Relaxed structures from a DFT study of these cases:
- the reaction Sn(hfac)3* + F* + Hhfac(g) → Sn(hfac)4* + HF(g) at a top Sn atom (originally bonded to 6 F) on SnF4(001)
- the reaction Sn(hfac)4* → Sn vacancy + Sn(hfac)4(g) at a top Sn atom (originally bonded to 6 F) on SnF4(001)
- the reaction Sn* + 4 F* → Sn vacancy + SnF4(g) at a top Sn atom (originally bonded to 6 F) on SnF4(001)
- the reaction Sn* + 4 F* + 4 Hhfac(g) → Sn vacancy + Sn(hfac)4(g) + 4 HF(g) at a top Sn atom (originally bonded to 6 F) on SnF4(001)
- the etch reaction SnF4(s) + 4 Hhfac(g) → Sn(hfac)4(g) + 4 HF(g) of bulk SnF4 (I4/mmm)
- a top Sn atom (originally bonded to 6 F) carrying 3 hfac (the surface has 3 F fewer) on SnF4(001)
- a top Sn atom (originally bonded to 6 F) carrying 4 hfac (the surface has 4 F fewer) on SnF4(001)

They can include metastable forms and reference structures, such as a clean host or a free molecule. Learned potentials proposed many of the starting structures, and made any amorphous part.

A slab (C20F140H4O8Sn30), relaxed in r2SCAN+rVV10 with the first 40 atoms held:
202
Lattice="12.8433 0 0 0.0001 12.8432 0 0 0 30" pbc="T T F"
F 6.421 -0.001 6
F 2.568 1.284 6
F 11.558 2.568 6
F 7.705 3.852 6
F 3.853 5.136 6
F 0 6.421 6
F 8.99 7.705 6
F 5.137 8.99 6
F 1.284 10.274 6
F 10.274 11.558 6
Sn 6.421 -0.001 7.871
F 4.495 0.642 7.851
F 10.916 0.641 7.852
Sn 2.568 1.284 7.872
F 0.641 1.926 7.852
F 7.064 1.926 7.851
Sn 11.558 2.568 7.872
F 3.21 3.21 7.852
F 9.632 3.211 7.852
Sn 7.705 3.852 7.872
F 5.779 4.495 7.852
F 12.201 4.494 7.852
Sn 3.852 5.137 7.872
F 1.926 5.779 7.852
F 8.348 5.779 7.852
Sn -0.001 6.421 7.871
F 4.495 7.063 7.851
F 10.916 7.063 7.852
Sn 8.99 7.705 7.872
F 0.642 8.347 7.852
F 7.063 8.348 7.852
Sn 5.137 8.989 7.872
F 3.21 9.632 7.852
F 9.633 9.632 7.852
Sn 1.284 10.274 7.872
F 5.779 10.916 7.852
F 12.201 10.916 7.852
Sn 10.274 11.558 7.872
F 1.927 12.2 7.852
F 8.348 12.2 7.852
F 8.981 1.245 9.807
F 2.574 1.279 9.763
F 5.135 2.556 9.807
F 11.561 2.565 9.761
F 7.702 3.847 9.762
F 1.285 3.856 9.768
F 3.846 5.137 9.76
F 10.283 5.154 9.782
F 0.007 6.424 9.761
F 6.405 6.434 9.829
F 2.583 7.724 9.846
F 8.985 7.715 9.759
F 5.139 8.994 9.762
F 11.561 8.987 9.833
F 1.288 10.278 9.761
F 10.266 11.554 9.763
F 6.424 12.839 9.759
F 12.826 12.84 9.774
F 7.683 10.298 9.891
F 3.887 11.541 9.859
F 9.638 3.212 11.611
F 4.572 0.622 11.725
F 10.907 0.617 11.7
Sn 8.991 1.285 11.695
F 0.642 1.931 11.655
F 7.046 1.88 11.709
Sn 5.134 2.571 11.697
F 3.217 3.229 11.676
Sn 1.281 3.86 11.656
F 5.757 4.497 11.672
F 12.208 4.53 11.673
Sn 10.269 5.139 11.673
F 1.936 5.776 11.694
F 8.36 5.823 11.659
Sn 6.418 6.422 11.72
F 4.486 7.04 11.742
F 10.913 7.057 11.717
Sn 2.57 7.709 11.736
F 7.041 8.344 11.745
F 0.644 8.354 11.712
Sn 11.559 8.989 11.724
F 9.626 9.597 11.712
F 12.211 10.913 11.702
Sn 3.851 11.558 11.748
F 1.922 12.197 11.661
Sn 12.841 12.839 11.661
F 3.218 9.633 11.76
Sn 7.709 10.267 11.78
F 5.787 10.949 11.84
F 8.294 12.224 11.807
F 7.724 3.9 13.413
F 0.049 0.043 13.547
F 2.685 1.311 13.474
F 11.528 2.629 13.493
F 1.295 3.86 13.546
F 8.983 1.402 13.582
F 5.179 2.569 13.595
F 10.24 5.089 13.566
F 6.446 6.332 13.609
F 2.517 7.661 13.622
F 11.555 8.944 13.612
F 10.284 11.479 13.614
F 3.78 11.646 13.635
F 3.904 5.068 13.71
F 12.838 6.445 13.672
F 8.956 7.613 13.746
F 5.073 8.889 13.722
F 7.745 10.202 13.659
F 1.266 10.288 13.677
F 0.714 1.974 15.295
Sn 7.698 3.776 15.295
F 10.972 0.66 15.379
Sn 2.595 1.298 15.358
Sn 11.578 2.551 15.375
F 12.191 4.48 15.478
F 12.124 10.897 15.495
Sn 10.13 11.587 15.513
F 3.117 3.233 15.624
F 9.636 3.229 15.609
Sn 3.878 5.182 15.592
F 1.925 5.779 15.607
Sn 12.827 6.426 15.558
F 10.878 7.007 15.61
F 4.465 7.081 15.614
Sn 8.942 7.683 15.631
Sn 5.117 9.124 15.618
F 3.094 9.634 15.624
Sn 1.198 10.318 15.567
F 5.707 10.919 15.601
F 1.777 12.322 15.596
F 8.36 12.252 15.626
F 5.867 4.547 15.697
F 8.346 5.616 15.672
F 7.018 8.24 15.671
F 0.595 8.359 15.689
F 9.638 9.574 15.715
F 7.062 2.077 15.761
F 4.115 0.779 16.32
F 11.761 2.486 17.246
F 12.797 6.272 17.428
F 1.214 10.464 17.445
F 10.486 11.746 17.365
F 1.7 1.591 17.502
F 3.865 5.041 17.464
F 8.961 7.497 17.497
F 5.006 8.869 17.487
F 7.894 3.738 17.651
H 7.311 1.392 17.972
F 7.606 10.608 17.973
F 6.137 12.211 18.023
F 11.724 9.105 18.084
F 9.936 4.217 18.287
C 8.178 1.097 18.54
C 8.888 3.52 18.656
C 7.134 11.637 18.686
C 1.959 1.163 18.835
F 2.272 12.735 18.755
C 9.159 2.015 18.87
C 8.271 12.627 19.002
F 3.001 1.863 19.232
F 0.579 8.353 19.211
C 12.239 8.962 19.309
O 12.612 0.56 19.42
O 10.257 1.809 19.453
C 0.676 1.4 19.659
F 8.367 4.042 19.75
O 9.167 12.124 19.725
F 6.647 11.15 19.841
O 11.409 11.101 19.8
F 11.418 8.164 20.01
C 12.348 10.31 20.051
C 0.694 2.452 20.561
H 1.543 3.116 20.578
Sn 10.884 0.135 20.718
H 1.321 9.723 21.013
C 0.551 10.475 20.96
F 6.413 1.613 21.208
C 12.514 2.657 21.486
O 11.501 1.95 21.707
O 9.164 1.065 21.751
C 0.615 11.572 21.8
O 12.642 12.531 21.92
F 11.533 4.691 22.131
F 0.853 4.602 22.222
F 9.298 8.905 22.178
O 10.314 11.476 22.153
F 2.602 12.752 22.187
C 8.177 0.511 22.302
C 6.955 1.435 22.43
C 12.574 3.895 22.398
C 9.183 11.203 22.648
C 1.851 11.75 22.695
F 2.615 10.656 22.751
C 8.085 12.042 22.753
F 7.307 2.629 22.902
F 6.009 0.925 23.226
C 9.105 9.766 23.182
H 7.173 11.685 23.201
F 12.507 3.528 23.68
F 7.923 9.498 23.746
F 1.504 12.087 23.936
F 10.061 9.564 24.097

A slab (C20F140H4O8Sn30), relaxed in r2SCAN+rVV10 with the first 40 atoms held:
202
Lattice="12.8433 0 0 0.0001 12.8432 0 0 0 30" pbc="T T F"
F 6.421 -0.001 6
F 2.568 1.284 6
F 11.558 2.568 6
F 7.705 3.852 6
F 3.853 5.136 6
F 0 6.421 6
F 8.99 7.705 6
F 5.137 8.99 6
F 1.284 10.274 6
F 10.274 11.558 6
Sn 6.421 -0.001 7.871
F 4.495 0.642 7.851
F 10.916 0.641 7.852
Sn 2.568 1.284 7.872
F 0.641 1.926 7.852
F 7.064 1.926 7.851
Sn 11.558 2.568 7.872
F 3.21 3.21 7.852
F 9.632 3.211 7.852
Sn 7.705 3.852 7.872
F 5.779 4.495 7.852
F 12.201 4.494 7.852
Sn 3.852 5.137 7.872
F 1.926 5.779 7.852
F 8.348 5.779 7.852
Sn -0.001 6.421 7.871
F 4.495 7.063 7.851
F 10.916 7.063 7.852
Sn 8.99 7.705 7.872
F 0.642 8.347 7.852
F 7.063 8.348 7.852
Sn 5.137 8.989 7.872
F 3.21 9.632 7.852
F 9.633 9.632 7.852
Sn 1.284 10.274 7.872
F 5.779 10.916 7.852
F 12.201 10.916 7.852
Sn 10.274 11.558 7.872
F 1.927 12.2 7.852
F 8.348 12.2 7.852
F 2.575 1.28 9.762
F 8.983 1.252 9.829
F 5.144 2.557 9.807
F 11.557 2.566 9.761
F 7.706 3.845 9.762
F 1.284 3.863 9.779
F 3.847 5.137 9.759
F 10.284 5.145 9.785
F 0.004 6.423 9.761
F 6.409 6.428 9.817
F 2.578 7.714 9.829
F 8.988 7.713 9.76
F 5.138 8.991 9.763
F 11.557 8.997 9.833
F 1.286 10.276 9.761
F 3.884 11.539 9.837
F 10.263 11.557 9.762
F 6.424 12.839 9.759
F 12.817 12.835 9.787
F 7.685 10.298 9.891
F 0.635 1.932 11.64
F 9.653 3.206 11.648
F 1.921 12.2 11.645
F 4.555 0.625 11.711
F 10.909 0.619 11.725
Sn 8.992 1.283 11.718
F 7.042 1.868 11.723
Sn 5.136 2.57 11.698
F 3.219 3.227 11.667
Sn 1.282 3.855 11.669
F 5.757 4.493 11.674
F 12.207 4.515 11.689
Sn 10.272 5.14 11.675
F 1.928 5.772 11.705
F 8.357 5.809 11.662
Sn 6.417 6.421 11.708
F 4.482 7.03 11.723
F 10.913 7.06 11.707
Sn 2.568 7.706 11.719
F 7.054 8.34 11.727
F 0.641 8.351 11.7
Sn 11.557 8.992 11.724
F 3.216 9.632 11.739
F 9.631 9.618 11.723
F 12.188 10.925 11.718
Sn 3.848 11.556 11.726
Sn 12.84 12.841 11.676
Sn 7.705 10.267 11.78
F 5.786 10.961 11.824
F 8.302 12.219 11.81
F 7.687 3.869 13.423
F 2.638 1.332 13.456
F 0.076 0.072 13.563
F 8.986 1.381 13.605
F 5.151 2.533 13.599
F 11.599 2.587 13.573
F 1.3 3.813 13.561
F 10.25 5.098 13.566
F 6.442 6.34 13.595
F 2.516 7.668 13.604
F 5.101 8.898 13.649
F 11.563 8.949 13.611
F 1.251 10.314 13.611
F 3.768 11.668 13.612
F 3.885 5.034 13.686
F 12.831 6.423 13.667
F 8.979 7.652 13.719
F 7.733 10.216 13.66
F 10.273 11.512 13.705
Sn 2.588 1.308 15.334
Sn 7.692 3.791 15.309
F 11.027 0.646 15.498
Sn 11.56 2.566 15.456
F 9.638 3.271 15.515
F 12.228 4.481 15.52
F 4.477 7.08 15.514
Sn 5.127 9.121 15.549
F 3.111 9.623 15.506
Sn 1.225 10.314 15.503
F 5.676 10.932 15.522
F 12.157 10.91 15.511
F 0.73 1.982 15.555
F 3.116 3.23 15.639
Sn 3.873 5.193 15.567
F 8.328 5.657 15.586
F 1.927 5.786 15.577
Sn 12.83 6.436 15.555
F 10.879 7.003 15.608
Sn 8.946 7.689 15.607
F 7.023 8.261 15.625
F 0.59 8.374 15.617
Sn 10.163 11.585 15.61
F 1.804 12.322 15.554
F 5.85 4.553 15.662
F 9.653 9.574 15.729
F 8.408 12.277 15.783
F 7.083 2.099 15.851
F 4.028 0.821 16.426
F 11.567 2.58 17.329
F 3.875 5.09 17.44
F 0.003 6.366 17.427
F 4.955 8.816 17.406
F 1.302 10.409 17.379
F 8.088 3.928 17.529
F 8.935 7.495 17.472
F 10.559 11.621 17.467
F 7.289 10.374 17.775
F 1.571 1.094 17.875
H 6.17 0.917 18.145
F 5.471 11.498 18.217
F 6.138 3.324 18.342
C 7.128 0.78 18.62
C 7.417 3.273 18.646
F 11.865 9.112 18.68
C 6.662 11.133 18.687
C 7.978 1.853 18.846
C 7.539 12.352 19.011
C 1.08 1.435 19.124
F 0.769 2.713 19.095
O 9.161 1.832 19.272
H 1.187 11.659 19.386
C 12.741 0.514 19.488
C 0.191 12.015 19.598
O 8.584 12.051 19.646
O 11.632 1.102 19.664
F 7.684 4.051 19.658
C 12.32 9.593 19.849
F 6.475 10.389 19.782
F 0.785 9.338 19.929
C 12.029 11.104 19.93
F 2.095 1.255 19.974
O 10.858 11.374 20.273
F 11.227 4.803 20.409
Sn 9.942 0.424 20.807
F 11.702 8.944 20.834
F 5.766 2.446 21.184
F 4.719 0.552 21.308
O 10.227 2.417 21.549
O 8.017 1.219 21.573
C 11.257 4.507 21.714
C 7.008 0.558 21.935
C 5.665 1.315 21.882
C 11.305 2.98 21.884
F 8.633 9.131 22.18
O 11.557 0.178 22.284
F 10.16 5.007 22.286
F 12.325 5.106 22.254
O 9.34 11.829 22.28
C 12.458 2.373 22.368
C 6.984 12.09 22.395
C 8.182 11.406 22.548
C 12.469 0.997 22.574
H 0.469 2.972 22.64
H 6.05 11.619 22.653
F 1.198 12.07 22.653
F 5.251 1.619 23.119
C 8.183 9.976 23.109
C 0.835 0.352 23.274
F 1.895 1.171 23.303
F 6.957 9.582 23.479
F 8.985 9.9 24.176
F 0.511 0.047 24.537

A slab (C20F140H4O8Sn30), relaxed in r2SCAN+rVV10 with the first 40 atoms held:
202
Lattice="12.8433 0 0 0.0001 12.8432 0 0 0 30" pbc="T T F"
F 6.421 -0.001 6
F 2.568 1.284 6
F 11.558 2.568 6
F 7.705 3.852 6
F 3.853 5.136 6
F 0 6.421 6
F 8.99 7.705 6
F 5.137 8.99 6
F 1.284 10.274 6
F 10.274 11.558 6
Sn 6.421 -0.001 7.871
F 4.495 0.642 7.851
F 10.916 0.641 7.852
Sn 2.568 1.284 7.872
F 0.641 1.926 7.852
F 7.064 1.926 7.851
Sn 11.558 2.568 7.872
F 3.21 3.21 7.852
F 9.632 3.211 7.852
Sn 7.705 3.852 7.872
F 5.779 4.495 7.852
F 12.201 4.494 7.852
Sn 3.852 5.137 7.872
F 1.926 5.779 7.852
F 8.348 5.779 7.852
Sn -0.001 6.421 7.871
F 4.495 7.063 7.851
F 10.916 7.063 7.852
Sn 8.99 7.705 7.872
F 0.642 8.347 7.852
F 7.063 8.348 7.852
Sn 5.137 8.989 7.872
F 3.21 9.632 7.852
F 9.633 9.632 7.852
Sn 1.284 10.274 7.872
F 5.779 10.916 7.852
F 12.201 10.916 7.852
Sn 10.274 11.558 7.872
F 1.927 12.2 7.852
F 8.348 12.2 7.852
F 8.981 1.245 9.823
F 2.573 1.28 9.762
F 5.14 2.556 9.797
F 11.556 2.563 9.76
F 7.705 3.845 9.763
F 1.281 3.864 9.788
F 3.848 5.139 9.759
F 10.286 5.151 9.781
F 0.004 6.425 9.761
F 6.41 6.435 9.81
F 2.58 7.716 9.834
F 8.988 7.717 9.76
F 5.14 8.993 9.762
F 11.558 8.995 9.834
F 1.286 10.275 9.761
F 3.886 11.541 9.844
F 10.264 11.556 9.762
F 6.423 12.839 9.759
F 12.815 12.833 9.787
F 7.688 10.303 9.899
F 0.617 1.937 11.64
F 9.664 3.203 11.626
F 1.92 12.198 11.646
F 4.547 0.631 11.72
F 10.905 0.614 11.732
Sn 8.991 1.286 11.712
F 7.039 1.866 11.714
Sn 5.132 2.573 11.687
F 3.215 3.233 11.664
Sn 1.28 3.854 11.678
F 5.751 4.5 11.659
F 12.206 4.519 11.688
Sn 10.271 5.14 11.672
F 1.928 5.773 11.708
F 8.364 5.827 11.65
Sn 6.419 6.424 11.7
F 4.485 7.036 11.73
F 10.919 7.057 11.714
Sn 2.569 7.706 11.724
F 0.641 8.346 11.703
F 7.048 8.345 11.731
Sn 11.558 8.991 11.725
F 3.227 9.628 11.743
F 9.631 9.616 11.726
F 12.189 10.923 11.722
Sn 3.849 11.558 11.733
Sn 12.841 12.841 11.676
Sn 7.707 10.27 11.789
F 5.787 10.964 11.831
F 8.304 12.222 11.823
F 2.582 1.355 13.449
F 7.715 3.888 13.36
F 0.069 0.063 13.563
F 8.99 1.411 13.599
F 5.152 2.565 13.585
F 11.592 2.609 13.579
F 1.285 3.82 13.572
F 10.244 5.084 13.565
F 6.446 6.336 13.588
F 2.516 7.666 13.61
F 11.572 8.937 13.611
F 1.273 10.302 13.597
F 3.773 11.665 13.618
F 3.858 5.047 13.696
F 12.839 6.39 13.68
F 8.985 7.664 13.711
F 5.108 8.903 13.688
F 7.731 10.212 13.668
F 10.261 11.482 13.715
Sn 7.691 3.788 15.244
Sn 2.613 1.296 15.333
F 11.036 0.632 15.453
Sn 11.57 2.548 15.46
F 8.349 5.643 15.543
F 3.13 9.629 15.528
Sn 1.239 10.306 15.488
F 12.166 10.885 15.485
F 0.736 1.958 15.588
F 9.62 3.245 15.589
F 12.212 4.466 15.576
F 5.854 4.555 15.614
Sn 3.877 5.182 15.579
F 1.927 5.771 15.623
Sn 12.836 6.426 15.566
F 10.887 6.999 15.591
F 4.469 7.079 15.556
Sn 8.954 7.679 15.599
F 7.031 8.23 15.643
F 0.61 8.36 15.611
Sn 5.143 9.117 15.588
F 5.752 10.906 15.619
Sn 10.18 11.574 15.621
F 1.812 12.312 15.559
F 7.064 2.091 15.731
F 3.113 3.224 15.671
F 9.649 9.567 15.762
F 8.443 12.303 15.804
F 4.247 0.753 16.059
F 11.569 2.483 17.337
F 12.82 6.376 17.44
F 1.296 10.399 17.364
F 7.711 3.994 17.517
F 3.914 5.058 17.452
F 8.95 7.445 17.461
F 4.996 8.841 17.451
F 10.626 11.644 17.467
F 2.149 1.115 17.714
H 7.259 1.674 17.961
F 6.27 12.395 17.986
F 9.759 4.565 18.079
F 7.825 10.894 18.209
F 1.223 2.93 18.509
C 8.091 1.479 18.616
C 8.709 3.941 18.557
C 7.231 11.942 18.783
C 1.612 1.73 18.87
C 8.981 2.483 18.963
F 12.141 9.366 19.031
C 8.26 0.194 19.131
H 1.623 11.908 19.144
C 0.483 0.85 19.448
F 8.184 4.625 19.544
C 0.701 12.331 19.506
F 2.631 1.828 19.714
O 10.019 2.411 19.665
O 12.332 1.514 19.857
F 6.664 11.514 19.927
O 9.153 12.643 19.925
F 1.234 9.653 19.979
C 12.779 9.959 20.047
C 12.546 11.484 20.001
O 11.417 11.818 20.425
F 5.725 1.495 21.027
Sn 10.641 0.878 21.077
F 11.81 5.254 21.205
F 12.294 9.467 21.188
O 8.724 1.768 21.802
O 11.062 2.737 22.01
F 6.592 3.243 21.97
C 6.39 1.939 22.116
C 7.715 1.165 22.24
C 12.18 3.231 22.341
O 12.372 0.405 22.391
C 12.143 4.765 22.403
F 1.986 12.187 22.501
F 9.215 9.697 22.622
O 10.014 12.352 22.563
C 0.481 1.157 22.712
C 0.5 2.551 22.665
F 0.482 5.283 22.755
C 7.673 12.723 22.775
H 1.385 3.096 22.948
C 8.844 11.998 22.898
H 6.738 12.302 23.108
F 5.603 1.741 23.179
C 1.706 0.406 23.262
F 2.794 1.185 23.305
F 11.228 5.165 23.292
C 8.816 10.597 23.524
F 7.591 10.258 23.943
F 1.451 12.819 24.504
F 9.646 10.542 24.571

A slab (C20F140H4O8Sn30), relaxed in r2SCAN+rVV10 with the first 40 atoms held:
202
Lattice="12.8433 0 0 0.0001 12.8432 0 0 0 30" pbc="T T F"
F 6.421 -0.001 6
F 2.568 1.284 6
F 11.558 2.568 6
F 7.705 3.852 6
F 3.853 5.136 6
F 0 6.421 6
F 8.99 7.705 6
F 5.137 8.99 6
F 1.284 10.274 6
F 10.274 11.558 6
Sn 6.421 -0.001 7.871
F 4.495 0.642 7.851
F 10.916 0.641 7.852
Sn 2.568 1.284 7.872
F 0.641 1.926 7.852
F 7.064 1.926 7.851
Sn 11.558 2.568 7.872
F 3.21 3.21 7.852
F 9.632 3.211 7.852
Sn 7.705 3.852 7.872
F 5.779 4.495 7.852
F 12.201 4.494 7.852
Sn 3.852 5.137 7.872
F 1.926 5.779 7.852
F 8.348 5.779 7.852
Sn -0.001 6.421 7.871
F 4.495 7.063 7.851
F 10.916 7.063 7.852
Sn 8.99 7.705 7.872
F 0.642 8.347 7.852
F 7.063 8.348 7.852
Sn 5.137 8.989 7.872
F 3.21 9.632 7.852
F 9.633 9.632 7.852
Sn 1.284 10.274 7.872
F 5.779 10.916 7.852
F 12.201 10.916 7.852
Sn 10.274 11.558 7.872
F 1.927 12.2 7.852
F 8.348 12.2 7.852
F 8.984 1.245 9.822
F 2.573 1.28 9.762
F 5.141 2.556 9.795
F 11.556 2.563 9.76
F 7.706 3.845 9.763
F 1.283 3.865 9.787
F 3.849 5.14 9.759
F 10.286 5.149 9.779
F 0.004 6.426 9.761
F 6.411 6.434 9.809
F 2.581 7.714 9.836
F 8.989 7.717 9.76
F 5.141 8.992 9.762
F 11.559 8.996 9.831
F 1.286 10.274 9.761
F 3.888 11.54 9.844
F 10.265 11.556 9.763
F 6.423 12.839 9.759
F 12.815 12.832 9.786
F 7.688 10.303 9.9
F 0.617 1.937 11.635
F 9.665 3.203 11.627
F 1.921 12.196 11.642
F 4.549 0.63 11.717
F 10.907 0.613 11.733
Sn 8.992 1.285 11.711
F 7.04 1.865 11.712
Sn 5.134 2.572 11.685
F 3.218 3.234 11.663
Sn 1.282 3.854 11.677
F 5.752 4.499 11.658
F 12.209 4.521 11.685
Sn 10.273 5.139 11.669
F 1.931 5.773 11.709
F 8.365 5.825 11.65
Sn 6.421 6.423 11.7
F 4.488 7.037 11.732
F 10.921 7.056 11.71
Sn 2.571 7.706 11.726
F 0.644 8.346 11.703
F 7.047 8.344 11.732
Sn 11.559 8.99 11.722
F 3.231 9.627 11.742
F 9.632 9.615 11.725
F 12.192 10.922 11.725
Sn 3.85 11.557 11.733
Sn 0 12.841 11.674
Sn 7.709 10.269 11.789
F 5.789 10.963 11.832
F 8.304 12.222 11.821
F 2.577 1.354 13.438
F 7.715 3.885 13.359
F 0.074 0.061 13.561
F 8.988 1.409 13.598
F 5.151 2.564 13.583
F 11.598 2.614 13.57
F 1.289 3.821 13.57
F 10.248 5.084 13.563
F 6.449 6.337 13.587
F 2.518 7.667 13.612
F 11.576 8.933 13.608
F 1.296 10.303 13.6
F 3.774 11.666 13.618
F 3.867 5.052 13.697
F 0.001 6.385 13.681
F 8.993 7.663 13.707
F 5.1 8.909 13.695
F 7.729 10.21 13.668
F 10.247 11.48 13.712
Sn 7.701 3.788 15.243
Sn 2.626 1.297 15.322
F 11.035 0.632 15.433
Sn 11.579 2.544 15.451
F 8.354 5.644 15.539
Sn 1.245 10.309 15.489
F 12.172 10.887 15.451
F 0.742 1.951 15.579
F 9.632 3.248 15.578
F 12.224 4.461 15.585
F 5.864 4.554 15.617
Sn 3.887 5.182 15.579
F 1.936 5.771 15.625
Sn 0.001 6.425 15.567
F 10.893 6.993 15.592
F 4.476 7.079 15.56
Sn 8.961 7.678 15.595
F 7.039 8.233 15.634
F 0.616 8.361 15.608
Sn 5.15 9.117 15.594
F 3.134 9.631 15.558
F 5.755 10.907 15.629
Sn 10.192 11.57 15.619
F 1.821 12.316 15.576
F 7.075 2.093 15.74
F 3.124 3.224 15.659
F 9.663 9.563 15.761
F 8.453 12.287 15.831
F 4.275 0.743 16.008
F 11.562 2.461 17.328
F 12.829 6.383 17.441
F 1.258 10.411 17.366
F 7.751 3.992 17.52
F 3.919 5.05 17.451
F 8.949 7.444 17.457
F 5.02 8.829 17.457
F 10.667 11.637 17.459
F 2.243 1.227 17.682
H 7.391 1.66 17.93
F 9.798 4.602 18.049
F 6.411 12.392 17.994
F 7.934 10.88 18.323
F 1.224 3.044 18.361
C 8.763 3.967 18.547
C 8.217 1.49 18.6
C 1.663 1.888 18.799
C 7.351 11.967 18.83
C 9.064 2.52 18.968
C 8.39 0.219 19.148
H 1.737 12.067 19.09
F 12.286 9.412 19.256
C 0.57 0.99 19.414
F 8.241 4.655 19.533
C 0.815 12.475 19.472
F 2.668 2.083 19.638
O 10.083 2.483 19.701
O 12.426 1.641 19.858
F 1.451 9.835 19.976
F 6.754 11.612 19.986
C 12.703 11.614 20.02
O 9.277 12.692 19.96
C 0.156 10.106 20.148
O 11.57 11.925 20.451
F 6.21 2.194 21.014
Sn 10.754 0.967 21.1
F 11.836 5.365 21.147
F 12.65 9.696 21.372
O 8.816 1.762 21.861
O 11.11 2.843 22.024
F 2.469 0.036 22.227
C 7.844 1.111 22.325
C 6.516 1.885 22.287
O 12.532 0.569 22.389
C 12.204 3.386 22.354
C 12.113 4.92 22.377
O 10.222 12.412 22.599
C 0.594 1.367 22.737
C 0.547 2.759 22.698
F 9.582 9.72 22.692
F 5.499 1.18 22.793
F 0.414 5.485 22.78
C 7.87 12.665 22.847
F 6.621 3.025 22.974
H 1.401 3.343 22.997
C 9.079 11.999 22.954
C 1.867 0.67 23.248
F 11.137 5.315 23.199
H 6.963 12.198 23.194
C 9.135 10.601 23.588
F 2.743 1.536 23.769
F 7.932 10.196 24.015
F 1.565 12.608 24.178
F 9.97 10.603 24.633
